Relaxed structures from a DFT study of an adlayer of dmap on Ni-terminated δ-Ni2Si(100) (axes b < a < c)

They can include metastable forms and reference structures, such as a clean host or a free molecule. Learned potentials proposed many of the starting structures, and made any amorphous part.

A slab (20 C, 48 H, 4 N, 48 Ni, 4 O and 24 Si atoms), relaxed in rev-vdW-DF2 with the first 32 atoms held:
148
Lattice="10.2355 0 0 -0.551 10.2207 0 0 0 27.5" pbc="T T F"
Ni 0.311 1.679 6
Ni 7.85 4.234 6
Ni 5.154 6.789 6
Ni 2.457 9.344 6
Ni 4.737 0.949 6.646
Ni 2.041 3.504 6.646
Ni 9.58 6.059 6.646
Ni 6.883 8.614 6.646
Si 9.008 0.055 6.872
Si 6.311 2.61 6.872
Si 3.615 5.165 6.872
Si 0.918 7.72 6.872
Si 2.542 1.332 7.232
Si -0.155 3.887 7.232
Si 7.384 6.443 7.232
Si 4.687 8.998 7.232
Ni 8.507 2.226 7.459
Ni 5.81 4.782 7.459
Ni 3.114 7.337 7.459
Ni 0.417 9.892 7.459
Ni 6.777 0.401 8.104
Ni 4.081 2.956 8.104
Ni 1.384 5.511 8.104
Ni 8.923 8.067 8.104
Ni 0.762 2.154 8.508
Ni 8.3 4.709 8.508
Ni 5.604 7.264 8.508
Ni 2.907 9.819 8.508
Ni 9.268 0.329 9.154
Ni 6.571 2.884 9.154
Ni 3.874 5.439 9.154
Ni 1.178 7.994 9.154
Si 9.837 6.321 9.304
Si 7.134 8.882 9.25
Si 4.967 1.242 9.422
Si 2.311 3.755 9.364
Si 8.708 2.465 9.792
Si 6.041 4.994 9.79
Si 3.362 7.582 9.77
Si 0.652 10.165 9.761
Ni 0.095 4.135 9.902
Ni 7.63 6.692 9.882
Ni 4.921 9.259 9.884
Ni 2.76 1.577 10.026
Ni 1.811 5.92 10.544
Ni 9.373 8.521 10.507
Ni 7.095 0.86 10.601
Ni 4.476 3.359 10.644
Ni 0.347 1.83 10.996
Ni 7.957 4.316 11.017
Ni 2.5 9.417 11.014
Ni 5.247 6.779 11.076
Ni 6.886 8.556 11.445
Ni 9.59 6.018 11.54
Ni 2.078 3.524 11.645
Ni 4.64 0.944 11.716
Si 8.92 0.021 11.958
Si 0.9 7.725 12.004
Ni 3.147 7.355 12.139
Ni 8.41 2.217 12.2
Ni 5.846 4.668 12.206
Si 3.637 5.126 12.217
Si 7.37 6.35 12.233
Si 4.704 9.002 12.177
Ni 0.34 9.919 12.156
Si -0.054 3.887 12.312
Si 6.175 2.453 12.419
Si 2.532 1.482 12.499
Ni 8.936 8.062 12.805
Ni 1.446 5.662 12.906
Ni 6.824 0.237 12.98
Ni 4.107 3.06 13.323
O 1.48 0.858 13.749
O 9.68 3.34 13.866
O 7.711 6.812 13.919
H 5.916 7.829 14.099
H 9.331 5.312 14.341
H 2.721 9.238 14.372
C 6.758 7.524 14.749
H 9.12 0.818 14.823
H 8.456 8.847 14.79
C 9.626 4.388 14.863
N 1.371 5.846 14.923
N 6.739 10.024 14.937
C 1.594 0.202 15.047
H 3.347 5.165 15.048
H 3.168 6.944 14.97
H 0.298 9.61 15.007
H 3.647 0.597 15.133
H 7.718 1.856 15.065
H 9.794 6.952 15.1
H 1.06 7.904 15.07
O 3.833 2.883 15.243
H 1.463 3.769 15.198
C 2.458 9.927 15.192
C 7.454 8.777 15.261
C 8.167 0.908 15.357
H 7.587 4.09 15.415
H 5.865 5.686 15.38
C 2.758 6.018 15.397
C 0.599 6.988 15.439
H 4.875 9.176 15.397
H 5.485 0.731 15.468
C 0.786 4.597 15.456
H 0.401 1.832 15.739
C 5.482 10.037 15.696
C 6.239 6.614 15.835
H 6.332 2.646 15.901
C 8.57 4.117 15.897
C 1.166 1.165 16.159
H 4.639 4.542 16.204
H 2.642 9.429 16.153
H 8.343 0.864 16.447
H 2.034 1.791 16.419
H 8.736 3.179 16.436
C 4.43 3.475 16.386
H 5.41 7.107 16.366
H 7.614 8.741 16.359
H 2.777 6.076 16.502
H 0.622 6.977 16.549
H 0.73 4.674 16.562
H 8.571 4.932 16.637
H 7.017 6.366 16.57
C 5.745 2.835 16.799
H 5.684 9.983 16.786
N 0.57 0.496 17.332
H 5.573 1.886 17.328
H 2.506 3.862 17.394
H 1.142 8.925 17.396
H 6.311 3.49 17.477
C 3.485 3.383 17.608
H 9.621 2.179 17.797
H 3.295 2.311 17.776
H 4.799 5.692 18.026
C 0.902 9.789 18.026
C 0.086 1.49 18.285
H 2.41 0.035 18.359
H 0.902 2.099 18.731
N 4.065 3.9 18.85
H 3.196 5.861 18.813
C 4.186 5.346 18.868
H 0.385 9.412 18.921
H 9.789 0.984 19.105
H 4.677 5.664 19.801
H 3.291 2.341 20.025
C 3.32 3.44 20.008
H 2.267 3.813 20.021
H 3.81 3.789 20.929

A slab (20 C, 48 H, 4 N, 48 Ni, 4 O and 24 Si atoms), relaxed in rev-vdW-DF2 with the first 32 atoms held:
148
Lattice="10.2355 0 0 -0.551 10.2207 0 0 0 27.5" pbc="T T F"
Ni 0.311 1.679 6
Ni 7.85 4.234 6
Ni 5.154 6.789 6
Ni 2.457 9.344 6
Ni 4.737 0.949 6.646
Ni 2.041 3.504 6.646
Ni 9.58 6.059 6.646
Ni 6.883 8.614 6.646
Si 9.008 0.055 6.872
Si 6.311 2.61 6.872
Si 3.615 5.165 6.872
Si 0.918 7.72 6.872
Si 2.542 1.332 7.232
Si -0.155 3.887 7.232
Si 7.384 6.443 7.232
Si 4.687 8.998 7.232
Ni 8.507 2.226 7.459
Ni 5.81 4.782 7.459
Ni 3.114 7.337 7.459
Ni 0.417 9.892 7.459
Ni 6.777 0.401 8.104
Ni 4.081 2.956 8.104
Ni 1.384 5.511 8.104
Ni 8.923 8.067 8.104
Ni 0.762 2.154 8.508
Ni 8.3 4.709 8.508
Ni 5.604 7.264 8.508
Ni 2.907 9.819 8.508
Ni 9.268 0.329 9.154
Ni 6.571 2.884 9.154
Ni 3.874 5.439 9.154
Ni 1.178 7.994 9.154
Si 2.301 3.76 9.345
Si 9.829 6.33 9.337
Si 7.143 8.883 9.314
Si 4.987 1.227 9.354
Si 8.73 2.457 9.798
Si 6.05 5.018 9.767
Si 3.349 7.583 9.771
Si 0.635 10.139 9.783
Ni 2.772 1.567 9.95
Ni 0.081 4.13 9.911
Ni 7.619 6.696 9.932
Ni 4.929 9.26 9.881
Ni 7.193 0.851 10.572
Ni 4.477 3.365 10.577
Ni 1.78 5.909 10.561
Ni 9.342 8.519 10.566
Ni 0.382 1.773 10.978
Ni 7.938 4.268 11.034
Ni 2.48 9.42 11.014
Ni 5.216 6.821 11.052
Ni 6.867 8.563 11.54
Ni 4.656 0.939 11.607
Ni 2.086 3.445 11.61
Ni 9.52 6.038 11.581
Ni 5.824 4.728 12.134
Si 3.589 5.115 12.138
Ni 3.095 7.337 12.134
Si 0.852 7.675 12.067
Si 6.257 2.515 12.176
Si -0.024 3.952 12.245
Si 4.679 8.992 12.175
Ni 0.324 9.88 12.21
Si 8.333 10.178 12.204
Ni 8.467 2.148 12.267
Si 2.547 1.363 12.448
Si 7.339 6.397 12.364
Ni 6.705 0.332 12.918
Ni 1.422 5.573 12.949
Ni 8.92 8.057 12.948
Ni 4.163 2.987 13.069
O 9.651 3.138 13.637
O 1.706 0.666 13.812
O 7.681 6.854 14.066
H 2.565 8.553 14.146
H 4.915 6.767 14.169
H 3.507 9.976 14.628
H 8.845 4.658 14.801
H 6.572 8.469 14.763
H 6.11 1.014 14.894
O 4.108 2.897 14.93
C 9.49 3.768 14.925
C 2.673 9.327 14.925
N 1.185 5.43 14.962
H 9.583 6.494 15.075
C 5.478 6.651 15.104
C 6.777 7.423 15.063
C 1.404 10.135 15.052
H 1.354 3.361 15.174
H 3.178 4.755 15.235
H 2.938 6.542 15.219
H 0.806 7.489 15.19
H 0.519 9.48 15.151
H 7.865 2.46 15.34
H 5.658 5.575 15.26
H 6.04 3.462 15.45
C 0.636 4.146 15.452
C 2.53 5.585 15.55
C 0.358 6.535 15.48
H 7.944 9.883 15.536
C 8.814 2.745 15.802
C 5.217 2.794 15.792
C 5.753 1.369 15.892
H 9.432 1.842 15.865
H 4.863 7.031 15.933
H 2.938 8.827 15.864
H 1.097 1.591 15.986
H 4.964 0.685 16.228
C 1.927 0.913 16.211
H 2.848 1.525 16.184
C 7.414 7.358 16.448
H 6.58 1.312 16.608
H 0.594 4.202 16.561
H 7.753 6.322 16.613
H 0.327 6.477 16.584
C 8.171 9.643 16.586
H 2.451 5.587 16.658
N 8.527 8.243 16.736
H 8.624 3.124 16.816
H 9.581 0.022 16.908
H 4.34 4.282 17.132
C 4.757 3.255 17.201
H 7.022 4.543 17.246
H 6.588 7.544 17.181
H 7.289 9.916 17.212
N 1.637 0.348 17.54
H 3.926 2.597 17.496
H 2.294 8.831 17.646
H 0.326 1.924 18.027
C 8.982 8.004 18.1
H 3.691 0.106 18.154
N 5.787 3.178 18.238
C 6.612 4.371 18.248
H 9.259 6.947 18.231
C 2.162 9.797 18.151
H -0.379 8.637 18.304
C 1.202 1.408 18.446
H 6.037 5.283 18.541
H 1.986 2.173 18.642
H 8.187 8.239 18.848
H 7.452 4.253 18.952
H 1.894 9.58 19.195
H 0.909 0.969 19.411
H 4.657 1.993 19.558
C 5.218 2.939 19.555
H 4.528 3.753 19.88
H 6.025 2.864 20.299

A slab (25 C, 60 H, 5 N, 48 Ni, 5 O and 24 Si atoms), relaxed in rev-vdW-DF2 with the first 32 atoms held:
167
Lattice="10.2355 0 0 -0.551 10.2207 0 0 0 27.5" pbc="T T F"
Ni 0.311 1.679 6
Ni 7.85 4.234 6
Ni 5.154 6.789 6
Ni 2.457 9.344 6
Ni 4.737 0.949 6.646
Ni 2.041 3.504 6.646
Ni 9.58 6.059 6.646
Ni 6.883 8.614 6.646
Si 9.008 0.055 6.872
Si 6.311 2.61 6.872
Si 3.615 5.165 6.872
Si 0.918 7.72 6.872
Si 2.542 1.332 7.232
Si -0.155 3.887 7.232
Si 7.384 6.443 7.232
Si 4.687 8.998 7.232
Ni 8.507 2.226 7.459
Ni 5.81 4.782 7.459
Ni 3.114 7.337 7.459
Ni 0.417 9.892 7.459
Ni 6.777 0.401 8.104
Ni 4.081 2.956 8.104
Ni 1.384 5.511 8.104
Ni 8.923 8.067 8.104
Ni 0.762 2.154 8.508
Ni 8.3 4.709 8.508
Ni 5.604 7.264 8.508
Ni 2.907 9.819 8.508
Ni 9.268 0.329 9.154
Ni 6.571 2.884 9.154
Ni 3.874 5.439 9.154
Ni 1.178 7.994 9.154
Si 4.988 1.227 9.328
Si 2.285 3.764 9.335
Si 9.816 6.32 9.339
Si 7.145 8.875 9.303
Si 8.726 2.456 9.792
Si 6.056 5.027 9.77
Si 3.373 7.593 9.765
Si 0.652 10.155 9.759
Ni 2.772 1.579 9.945
Ni 0.07 4.128 9.942
Ni 4.955 9.277 9.865
Ni 7.607 6.687 9.967
Ni 1.826 5.965 10.512
Ni 9.329 8.533 10.506
Ni 4.489 3.373 10.556
Ni 7.185 0.864 10.698
Ni 2.553 9.394 10.95
Ni 0.333 1.743 11.033
Ni 7.931 4.221 11.067
Ni 5.175 6.869 11.082
Ni 6.866 8.618 11.538
Ni 4.732 0.966 11.589
Ni 1.989 3.456 11.597
Ni 9.479 6.008 11.597
Si 3.588 5.165 11.921
Si 0.844 7.652 11.86
Si 8.948 0.01 12.08
Ni 5.827 4.776 12.145
Si 4.683 9.026 12.144
Ni 0.412 9.829 12.144
Si 6.235 2.534 12.21
Si 2.625 1.385 12.323
Ni 8.442 2.156 12.375
Si -0.134 3.907 12.385
Si 7.333 6.439 12.425
Ni 3.051 7.389 12.4
Ni 1.375 5.547 12.802
Ni 8.956 8.122 12.848
Ni 4.077 3.106 12.993
Ni 6.641 0.292 13.299
O 2.146 0.362 13.64
O 9.452 3.248 13.853
O 7.682 7.21 14.015
H 3.507 10.035 14.304
H 4.712 6.512 14.402
N 2.807 7.394 14.432
H 0.072 0.649 14.456
H 1.018 6.19 14.457
H 6.43 3.509 14.629
H 2.64 5.248 14.675
H 0.998 8.423 14.672
C 2.464 9.986 14.663
H 1.052 2.847 14.81
O 3.63 3.499 14.75
C 2.073 6.181 14.88
H 4.729 8.239 14.854
H 8.714 1.187 15.034
C -0.028 2.731 15.019
C 4.183 7.29 14.97
C 2.05 8.55 14.989
H 9.226 6.292 15.059
C 9.798 1.286 15.186
H 5.638 2.06 15.201
H 7.099 5.043 15.22
O 5.984 10.048 15.166
C 8.269 6.797 15.282
C 5.879 3.089 15.483
H 2.985 1.695 15.609
H 9.276 8.677 15.55
C 4.598 3.858 15.725
H 4.808 4.939 15.654
H 9.783 4.664 15.786
C 2.819 0.644 15.881
C 7.311 5.844 15.93
H 1.895 6.208 15.976
H 4.145 7.002 16.035
C 8.538 8.068 16.099
H 2.087 8.428 16.088
H 7.606 8.659 16.103
H 1.792 0.524 16.24
H 10.02 0.913 16.191
C 9.798 3.642 16.185
H 6.372 6.348 16.196
H 6.55 3.085 16.348
C 6.22 0.164 16.515
H 5.424 0.929 16.535
H 8.748 3.392 16.457
H 3.498 0.36 16.691
H 7.775 1.647 16.801
H 7.743 5.397 16.831
H 4.098 8.921 16.88
H 2.892 3.877 17.011
C 3.969 3.67 17.126
H 5.742 8.291 17.061
H 0.567 8.932 17.138
C 7.4 0.749 17.292
C 5.104 9.161 17.277
H 8.228 0.035 17.368
N 0.413 3.692 17.381
N 9.079 7.765 17.434
H 4.056 2.613 17.459
H 1.076 1.691 17.551
H -0.194 5.688 17.766
C -0.159 8.704 17.922
H 6.522 4.029 18.014
C 0.526 2.443 18.123
N 4.485 4.583 18.16
H 7.32 6.844 18.183
H 7.096 1.01 18.316
C -0.13 4.713 18.273
H 9.642 9.662 18.283
H 9.771 2.027 18.415
C 8.089 7.558 18.491
H 9.082 4.445 18.632
H 4.964 1.093 18.741
N 5.032 9.293 18.735
C 5.733 4.141 18.765
H 2.576 5.204 18.776
H 0.384 8.253 18.771
H 7.585 8.496 18.801
H 3.069 10.141 18.902
H 1.097 2.633 19.044
H 5.252 7.213 18.978
H 3.558 7.769 19.014
C 4.682 0.127 19.176
H 0.51 4.808 19.163
C 3.485 4.763 19.204
H 5.627 3.167 19.298
C 4.602 8.031 19.314
H 8.598 7.139 19.375
H 6.072 4.888 19.501
H 3.209 3.801 19.699
H 3.873 5.436 19.983
H 4.733 0.218 20.272
H 4.634 8.091 20.413

A slab (25 C, 60 H, 5 N, 48 Ni, 5 O and 24 Si atoms), relaxed in rev-vdW-DF2 with the first 32 atoms held:
167
Lattice="10.2355 0 0 -0.551 10.2207 0 0 0 27.5" pbc="T T F"
Ni 0.311 1.679 6
Ni 7.85 4.234 6
Ni 5.154 6.789 6
Ni 2.457 9.344 6
Ni 4.737 0.949 6.646
Ni 2.041 3.504 6.646
Ni 9.58 6.059 6.646
Ni 6.883 8.614 6.646
Si 9.008 0.055 6.872
Si 6.311 2.61 6.872
Si 3.615 5.165 6.872
Si 0.918 7.72 6.872
Si 2.542 1.332 7.232
Si -0.155 3.887 7.232
Si 7.384 6.443 7.232
Si 4.687 8.998 7.232
Ni 8.507 2.226 7.459
Ni 5.81 4.782 7.459
Ni 3.114 7.337 7.459
Ni 0.417 9.892 7.459
Ni 6.777 0.401 8.104
Ni 4.081 2.956 8.104
Ni 1.384 5.511 8.104
Ni 8.923 8.067 8.104
Ni 0.762 2.154 8.508
Ni 8.3 4.709 8.508
Ni 5.604 7.264 8.508
Ni 2.907 9.819 8.508
Ni 9.268 0.329 9.154
Ni 6.571 2.884 9.154
Ni 3.874 5.439 9.154
Ni 1.178 7.994 9.154
Si 4.989 1.233 9.345
Si 2.289 3.762 9.337
Si 9.818 6.316 9.328
Si 7.145 8.875 9.29
Si 8.716 2.456 9.8
Si 6.049 5.008 9.786
Si 3.374 7.592 9.769
Si 0.65 10.158 9.758
Ni 0.072 4.124 9.939
Ni 7.608 6.679 9.947
Ni 4.956 9.277 9.856
Ni 2.769 1.579 9.95
Ni 1.831 5.953 10.504
Ni 9.321 8.534 10.501
Ni 4.487 3.357 10.591
Ni 7.165 0.875 10.7
Ni 2.553 9.407 10.943
Ni 0.321 1.75 11.038
Ni 7.93 4.227 11.068
Ni 5.178 6.839 11.084
Ni 6.873 8.593 11.515
Ni 4.737 0.967 11.606
Ni 1.994 3.458 11.599
Ni 9.484 5.994 11.576
Si 0.837 7.654 11.82
Si 3.597 5.156 11.94
Si 8.942 0.004 12.054
Si 4.68 9.006 12.121
Ni 0.408 9.831 12.139
Ni 5.827 4.735 12.178
Si 2.638 1.405 12.322
Ni 8.422 2.161 12.378
Si 6.199 2.502 12.402
Si -0.133 3.875 12.408
Si 7.322 6.408 12.377
Ni 3.036 7.388 12.361
Ni 1.359 5.54 12.784
Ni 8.963 8.1 12.847
Ni 4.051 3.13 13.089
Ni 6.677 0.24 13.221
O 2.143 0.394 13.63
O 9.446 3.24 13.883
O 7.712 7.106 13.969
H 3.486 10.09 14.344
H 0.171 0.625 14.419
H 0.919 6.295 14.379
H 4.634 6.513 14.386
N 2.748 7.433 14.377
H 2.501 5.296 14.595
H 0.958 8.485 14.637
C 2.434 10.019 14.672
O 3.415 3.435 14.826
C 1.969 6.246 14.809
H 4.684 8.241 14.804
H 8.735 1.018 14.868
H 0.967 2.822 14.937
C 4.112 7.309 14.935
H 6.724 5.002 15.049
H 9.057 5.917 15.031
C 2.013 8.585 14.953
O 6.029 9.769 14.983
C 9.788 1.183 15.125
C -0.117 2.656 15.072
C 8.179 6.558 15.232
H 5.906 2.962 15.415
H 9.368 8.308 15.523
H 2.857 1.683 15.697
H 4.427 5.046 15.659
C 7.052 5.739 15.797
C 2.725 0.616 15.922
C 4.102 4.029 15.917
H 1.787 6.28 15.9
H 5.272 0.746 16.006
H 8.539 3.703 16.018
H 4.048 7.045 16.006
H 2.055 8.435 16.047
H 9.936 0.784 16.135
H 6.203 6.383 16.062
C 8.594 7.763 16.091
C 6.131 0.097 16.221
H 7.528 1.731 16.237
H 7.729 8.454 16.153
H 1.699 0.429 16.257
C 5.305 3.207 16.304
C 9.575 3.452 16.282
H -0.113 4.422 16.362
H 3.4 0.318 16.73
H 2.108 4.298 16.665
H 7.381 5.202 16.691
H 4.956 2.279 16.758
C 7.217 0.915 16.891
H 5.947 3.713 17.032
H 4.079 8.874 16.953
H 8.091 0.288 17.107
C 3.107 4.149 17.096
H 5.761 8.335 17.069
H 0.623 8.643 17.186
C 5.105 9.208 17.208
H 1.209 1.94 17.416
N 9.155 7.414 17.41
N 9.504 2.74 17.554
H 3.076 3.176 17.635
H 6.887 1.341 17.845
C -0.192 8.467 17.893
N 3.364 5.249 18.036
H 1.328 5.838 18.043
H 7.676 3.609 18.124
H 7.385 6.492 18.149
H 9.509 9.431 18.056
C 0.514 2.324 18.168
H 4.903 1.294 18.432
C 8.132 7.236 18.441
C 8.683 3.434 18.527
H 5.391 4.861 18.522
N 5.158 9.563 18.634
H 1.024 3.141 18.714
C 2.151 5.646 18.749
H 7.612 8.192 18.665
H 9.112 4.415 18.837
H 3.701 0.05 18.9
H 0.31 1.518 18.895
H 0.248 8.163 18.856
C 4.762 0.379 19.02
C 4.405 4.918 19.002
H 5.591 7.581 19.187
H 2.344 6.571 19.313
H 3.862 8.009 19.312
H 8.58 2.808 19.428
H 8.612 6.885 19.368
C 4.9 8.389 19.45
H 4.209 3.943 19.505
H 1.805 4.878 19.476
H 4.452 5.694 19.777
H 4.912 0.632 20.081
H 5.033 8.637 20.515

A slab (25 C, 60 H, 5 N, 48 Ni, 5 O and 24 Si atoms), relaxed in rev-vdW-DF2 with the first 32 atoms held:
167
Lattice="10.2355 0 0 -0.551 10.2207 0 0 0 27.5" pbc="T T F"
Ni 0.311 1.679 6
Ni 7.85 4.234 6
Ni 5.154 6.789 6
Ni 2.457 9.344 6
Ni 4.737 0.949 6.646
Ni 2.041 3.504 6.646
Ni 9.58 6.059 6.646
Ni 6.883 8.614 6.646
Si 9.008 0.055 6.872
Si 6.311 2.61 6.872
Si 3.615 5.165 6.872
Si 0.918 7.72 6.872
Si 2.542 1.332 7.232
Si -0.155 3.887 7.232
Si 7.384 6.443 7.232
Si 4.687 8.998 7.232
Ni 8.507 2.226 7.459
Ni 5.81 4.782 7.459
Ni 3.114 7.337 7.459
Ni 0.417 9.892 7.459
Ni 6.777 0.401 8.104
Ni 4.081 2.956 8.104
Ni 1.384 5.511 8.104
Ni 8.923 8.067 8.104
Ni 0.762 2.154 8.508
Ni 8.3 4.709 8.508
Ni 5.604 7.264 8.508
Ni 2.907 9.819 8.508
Ni 9.268 0.329 9.154
Ni 6.571 2.884 9.154
Ni 3.874 5.439 9.154
Ni 1.178 7.994 9.154
Si 4.988 1.227 9.329
Si 2.285 3.764 9.336
Si 9.816 6.32 9.339
Si 7.145 8.875 9.303
Si 8.726 2.456 9.792
Si 6.056 5.026 9.771
Si 3.373 7.592 9.765
Si 0.652 10.154 9.76
Ni 2.772 1.579 9.945
Ni 0.07 4.128 9.942
Ni 4.954 9.277 9.865
Ni 7.607 6.687 9.967
Ni 1.825 5.964 10.512
Ni 9.329 8.532 10.506
Ni 4.489 3.371 10.556
Ni 7.184 0.864 10.699
Ni 0.332 1.742 11.034
Ni 2.553 9.393 10.95
Ni 7.931 4.219 11.068
Ni 5.175 6.867 11.082
Ni 6.865 8.617 11.537
Ni 4.733 0.965 11.59
Ni 1.989 3.454 11.598
Ni 9.479 6.006 11.597
Si 3.587 5.163 11.92
Si 0.843 7.65 11.86
Si 8.948 0.008 12.079
Ni 5.826 4.773 12.145
Si 4.683 9.024 12.144
Ni 0.412 9.828 12.144
Si 6.234 2.532 12.213
Si 2.625 1.382 12.323
Ni 8.441 2.155 12.377
Si -0.135 3.904 12.387
Si 7.332 6.437 12.423
Ni 3.05 7.386 12.399
Ni 1.374 5.545 12.802
Ni 8.955 8.12 12.847
Ni 4.075 3.104 12.994
Ni 6.641 0.288 13.302
O 2.147 0.359 13.64
O 9.453 3.244 13.856
O 7.682 7.205 14.013
H 3.509 10.031 14.302
H 4.711 6.504 14.401
N 2.807 7.389 14.431
H 0.07 0.643 14.452
H 1.017 6.186 14.456
H 6.427 3.494 14.634
H 2.639 5.244 14.675
H 0.999 8.419 14.673
C 2.466 9.982 14.663
H 1.052 2.84 14.811
O 3.627 3.497 14.751
C 2.072 6.176 14.879
H 4.731 8.23 14.854
H 8.714 1.18 15.035
C -0.028 2.724 15.021
C 4.184 7.283 14.968
C 2.051 8.546 14.989
H 9.225 6.28 15.052
C 9.798 1.278 15.185
H 5.627 2.048 15.204
H 7.096 5.034 15.211
O 5.985 10.04 15.168
C 8.269 6.786 15.278
C 5.873 3.076 15.488
H 9.277 8.664 15.55
H 2.985 1.69 15.609
C 4.595 3.85 15.728
H 4.809 4.931 15.659
H 9.786 4.655 15.794
C 2.821 0.639 15.881
C 7.31 5.832 15.924
H 1.894 6.204 15.975
H 4.145 6.994 16.034
C 8.54 8.054 16.098
H 2.089 8.424 16.087
H 7.608 8.645 16.104
H 1.795 0.517 16.242
H 10.022 0.902 16.188
C 9.799 3.631 16.189
H 6.372 6.337 16.191
H 6.543 3.067 16.353
C 6.223 0.153 16.518
H 5.428 0.919 16.541
H 8.748 3.382 16.459
H 3.502 0.356 16.689
H 7.778 1.636 16.808
H 7.742 5.381 16.823
H 4.099 8.911 16.88
H 2.888 3.873 17.012
C 3.964 3.664 17.128
H 5.743 8.279 17.062
H 0.567 8.92 17.138
C 7.404 0.735 17.296
C 5.106 9.149 17.278
H 8.232 0.022 17.367
N 0.413 3.677 17.386
N 9.081 7.749 17.432
H 4.049 2.606 17.462
H 1.072 1.674 17.552
H -0.192 5.672 17.776
C -0.158 8.689 17.921
H 6.519 4.024 18.014
C 0.524 2.426 18.126
N 4.481 4.575 18.163
H 7.323 6.826 18.18
H 7.102 0.992 18.321
C -0.129 4.696 18.281
H 9.641 9.646 18.284
H 9.768 2.011 18.417
C 8.091 7.541 18.488
H 9.082 4.429 18.638
H 4.966 1.08 18.745
N 5.032 9.28 18.736
C 5.73 4.131 18.766
H 2.574 5.198 18.781
H 0.386 8.238 18.77
H 7.586 8.478 18.798
H 3.069 10.129 18.901
H 1.095 2.614 19.047
H 5.25 7.198 18.976
H 3.557 7.756 19.012
C 4.683 0.113 19.177
H 0.51 4.788 19.171
C 3.483 4.754 19.208
H 5.625 3.155 19.294
C 4.6 8.017 19.312
H 8.6 7.122 19.373
H 6.068 4.875 19.505
H 3.205 3.791 19.7
H 3.871 5.424 19.988
H 4.73 0.201 20.274
H 4.632 8.076 20.412

A slab (48 Ni and 24 Si atoms), relaxed in rev-vdW-DF2 with the first 32 atoms held:
72
Lattice="10.2355 0 0 -0.551 10.2207 0 0 0 27.5" pbc="T T F"
Ni 0.311 1.679 6
Ni 7.85 4.234 6
Ni 5.154 6.789 6
Ni 2.457 9.344 6
Ni 4.737 0.949 6.646
Ni 2.041 3.504 6.646
Ni 9.58 6.059 6.646
Ni 6.883 8.614 6.646
Si 9.008 0.055 6.872
Si 6.311 2.61 6.872
Si 3.615 5.165 6.872
Si 0.918 7.72 6.872
Si 2.542 1.332 7.232
Si -0.155 3.887 7.232
Si 7.384 6.443 7.232
Si 4.687 8.998 7.232
Ni 8.507 2.226 7.459
Ni 5.81 4.782 7.459
Ni 3.114 7.337 7.459
Ni 0.417 9.892 7.459
Ni 6.777 0.401 8.104
Ni 4.081 2.956 8.104
Ni 1.384 5.511 8.104
Ni 8.923 8.067 8.104
Ni 0.762 2.154 8.508
Ni 8.3 4.709 8.508
Ni 5.604 7.264 8.508
Ni 2.907 9.819 8.508
Ni 9.268 0.329 9.154
Ni 6.571 2.884 9.154
Ni 3.874 5.439 9.154
Ni 1.178 7.994 9.154
Si 4.998 1.223 9.345
Si 2.301 3.779 9.346
Si 9.84 6.334 9.346
Si 7.143 8.889 9.346
Si 8.732 2.464 9.789
Si 6.035 5.019 9.789
Si 3.338 7.574 9.789
Si 0.642 10.129 9.789
Ni 2.775 1.578 9.926
Ni 0.078 4.133 9.926
Ni 7.617 6.689 9.926
Ni 4.921 9.244 9.926
Ni 7.194 0.84 10.539
Ni 4.497 3.396 10.539
Ni 1.8 5.951 10.539
Ni 9.339 8.506 10.539
Ni 0.349 1.718 11.045
Ni 7.887 4.273 11.045
Ni 5.19 6.828 11.045
Ni 2.494 9.383 11.045
Ni 4.713 0.923 11.575
Ni 2.016 3.478 11.575
Ni 9.555 6.033 11.576
Ni 6.858 8.588 11.576
Ni 8.476 2.194 12.211
Ni 5.78 4.75 12.211
Ni 3.083 7.304 12.211
Ni 0.386 9.86 12.211
Si 2.522 1.311 12.256
Si 6.239 2.534 12.28
Si -0.174 3.867 12.255
Si 3.542 5.088 12.28
Si 7.365 6.422 12.255
Si 0.846 7.644 12.281
Si 4.668 8.978 12.255
Si 8.384 10.199 12.281
Ni 6.735 0.357 12.903
Ni 4.039 2.912 12.902
Ni 1.342 5.467 12.902
Ni 8.881 8.022 12.902
